Relaxed surfaces of MgTeO4 (P2/c)

Miller indices refer to the conventional cell with roughly a = 4.7 Å, b = 5.6 Å, c = 5.0 Å, beta = 93.1°. A slab's termination, or an adsorbate's site, needn't be the most stable one. Unless it was free, the lattice is the bulk crystal's, which may come from another functional.

A (11-1) slab with H added as an adsorbate (1 H, 6 Mg, 24 O and 6 Te atoms, net moment 1 μB), relaxed in r2SCAN with the first 12 atoms held:
37
Lattice="6.6936 0 0 -3.0934 6.6159 0 0 0 22.6097" pbc="T T F"
O 4.621 3.344 5.974
O 0.597 3.36 6.061
O 2.841 1.254 6.312
Mg 0.931 1.384 6.79
O 5.634 0.833 6.887
Te -0.645 4.42 6.911
O -1.964 5.763 6.869
Te 4.202 1.995 7.249
Mg 2.736 5.425 7.416
O 0.696 5.425 7.733
O 2.875 3.408 8.039
O -1.159 3.225 8.326
O 1.107 1.464 8.883
O 3.777 1.33 9.078
O 2.909 5.991 9.349
Te 2.454 2.696 9.78
Mg 0.913 5.939 9.81
O -1.082 5.593 10.018
O 1.09 3.886 10.14
Te 0.652 0.195 10.317
Mg -0.898 3.542 10.34
O 3.802 3.507 10.745
O 5.973 1.524 10.976
O 2.003 1.42 11.199
O 1.175 6.176 11.964
O 3.832 6.112 12.078
O -0.662 4.051 12.476
Mg 3.934 4.101 12.657
Te 5.544 0.856 12.812
H -0.322 3.173 12.85
O 4.176 2.089 13.135
Mg 2.173 1.66 13.287
O 2.069 3.781 13.285
O 0.2 1.856 13.549
Te 0.694 5.161 13.623
O -0.66 6.406 13.991
O 2.19 6.327 14.295

A (11-1) slab with H added as an adsorbate (1 H, 6 Mg, 24 O and 6 Te atoms, net moment 1 μB), relaxed in r2SCAN with the first 12 atoms held:
37
Lattice="6.6936 0 0 -3.0934 6.6159 0 0 0 22.6097" pbc="T T F"
O 4.621 3.344 5.974
O 0.597 3.36 6.061
O 2.841 1.254 6.312
Mg 0.931 1.384 6.79
O 5.634 0.833 6.887
Te -0.645 4.42 6.911
O -1.964 5.763 6.869
Te 4.202 1.995 7.249
Mg 2.736 5.425 7.416
O 0.696 5.425 7.733
O 2.875 3.408 8.039
O -1.159 3.225 8.326
O 1.104 1.463 8.875
O 3.77 1.327 9.077
O 2.901 5.989 9.341
Te 2.454 2.699 9.778
Mg 0.898 5.925 9.772
O -1.093 5.584 9.994
O 1.085 3.881 10.13
Te 0.653 0.189 10.295
Mg -0.893 3.548 10.402
O 3.795 3.502 10.754
O 5.967 1.517 10.973
O 1.986 1.415 11.193
O 1.124 6.148 11.89
O 3.811 6.115 12.065
O -0.687 4.041 12.499
Te 5.469 0.778 12.74
Mg 3.944 4.095 12.675
O 4.182 2.063 13.125
H -0.071 2.717 13.177
O 2.043 3.735 13.248
Mg 2.211 1.638 13.267
O 0.184 1.811 13.548
Te 0.588 5.077 13.541
O -0.672 6.407 13.967
O 2.179 6.278 14.217

A (11-1) slab with H added as an adsorbate (1 H, 6 Mg, 24 O and 6 Te atoms, net moment 1 μB), relaxed in r2SCAN with the first 12 atoms held:
37
Lattice="6.6936 0 0 -3.0934 6.6159 0 0 0 22.6097" pbc="T T F"
O 4.621 3.344 5.974
O 0.597 3.36 6.061
O 2.841 1.254 6.312
Mg 0.931 1.384 6.79
O 5.634 0.833 6.887
Te -0.645 4.42 6.911
O -1.964 5.763 6.869
Te 4.202 1.995 7.249
Mg 2.736 5.425 7.416
O 0.696 5.425 7.733
O 2.875 3.408 8.039
O -1.159 3.225 8.326
O 1.093 1.471 8.889
O 3.772 1.324 9.074
O 2.887 6.003 9.345
Te 2.448 2.682 9.771
Mg 0.895 5.94 9.788
O -1.107 5.602 9.961
O 1.105 3.888 10.162
Te 0.631 0.188 10.321
Mg -0.883 3.534 10.37
O 3.793 3.479 10.748
O -0.688 1.523 11.025
O 1.999 1.412 11.208
O 1.146 6.209 11.918
O 3.803 6.066 12.075
O -0.72 4.19 12.349
Mg 4.021 4.045 12.626
Te 5.608 0.853 12.88
O 4.211 2.049 13.164
Mg 2.188 1.592 13.274
Te 0.451 5.205 13.432
O 2.268 3.656 13.568
O 0.271 1.715 13.721
O -0.78 6.406 14.069
O 2.07 6.248 14.272
H 2.401 3.847 14.506

A (11-1) slab with H added as an adsorbate (1 H, 6 Mg, 24 O and 6 Te atoms, net moment 1 μB), relaxed in r2SCAN with the first 12 atoms held:
37
Lattice="6.6936 0 0 -3.0934 6.6159 0 0 0 22.6097" pbc="T T F"
O 4.621 3.344 5.974
O 0.597 3.36 6.061
O 2.841 1.254 6.312
Mg 0.931 1.384 6.79
O 5.634 0.833 6.887
Te -0.645 4.42 6.911
O -1.964 5.763 6.869
Te 4.202 1.995 7.249
Mg 2.736 5.425 7.416
O 0.696 5.425 7.733
O 2.875 3.408 8.039
O -1.159 3.225 8.326
O 1.085 1.468 8.896
O 3.763 1.319 9.069
O 2.881 6.005 9.358
Te 2.443 2.684 9.769
Mg 0.889 5.944 9.792
O -1.104 5.596 9.964
O 1.095 3.889 10.151
Te 0.633 0.181 10.333
Mg -0.881 3.536 10.376
O 3.814 3.466 10.72
O -0.698 1.525 11.047
O 1.999 1.401 11.195
O 1.123 6.21 11.955
O 3.812 6.074 12.09
O -0.729 4.194 12.4
Mg 3.974 4.039 12.598
Te 5.561 0.851 12.883
O 2.088 3.717 13.121
Mg 2.157 1.695 13.225
O 4.181 2.067 13.206
Te 0.676 4.968 13.41
O 0.246 1.653 13.766
O -0.632 6.509 14.117
O 2.105 6.193 14.26
H -1.468 6.167 14.456

A (11-1) slab (6 Mg, 24 O and 6 Te atoms), relaxed in r2SCAN with the first 12 atoms held:
36
Lattice="6.6936 0 0 -3.0934 6.6159 0 0 0 22.6097" pbc="T T F"
O 4.621 3.344 5.974
O 0.597 3.36 6.061
O 2.841 1.254 6.312
Mg 0.931 1.384 6.79
O 5.634 0.833 6.887
Te -0.645 4.42 6.911
O -1.964 5.763 6.869
Te 4.202 1.995 7.249
Mg 2.736 5.425 7.416
O 0.696 5.425 7.733
O 2.875 3.408 8.039
O -1.159 3.225 8.326
O 1.097 1.467 8.896
O 3.773 1.329 9.074
O 2.893 6.008 9.337
Mg 0.89 5.948 9.733
Te 2.445 2.686 9.786
O -1.099 5.588 9.962
O 1.09 3.891 10.147
Te 0.639 0.177 10.323
Mg -0.899 3.532 10.376
O 3.791 3.472 10.772
O -0.689 1.535 11.035
O 1.987 1.396 11.213
O 1.151 6.254 11.782
O 3.81 6.072 12.07
O -0.706 4.055 12.376
Mg 3.948 4.053 12.694
Te 5.576 0.869 12.86
O 4.143 2.031 13.222
O 1.954 3.716 13.24
Te 0.636 5.059 13.198
Mg 2.153 1.477 13.319
O 0.243 1.61 13.798
O -0.606 6.12 14.047
O 2.064 6.134 14.134
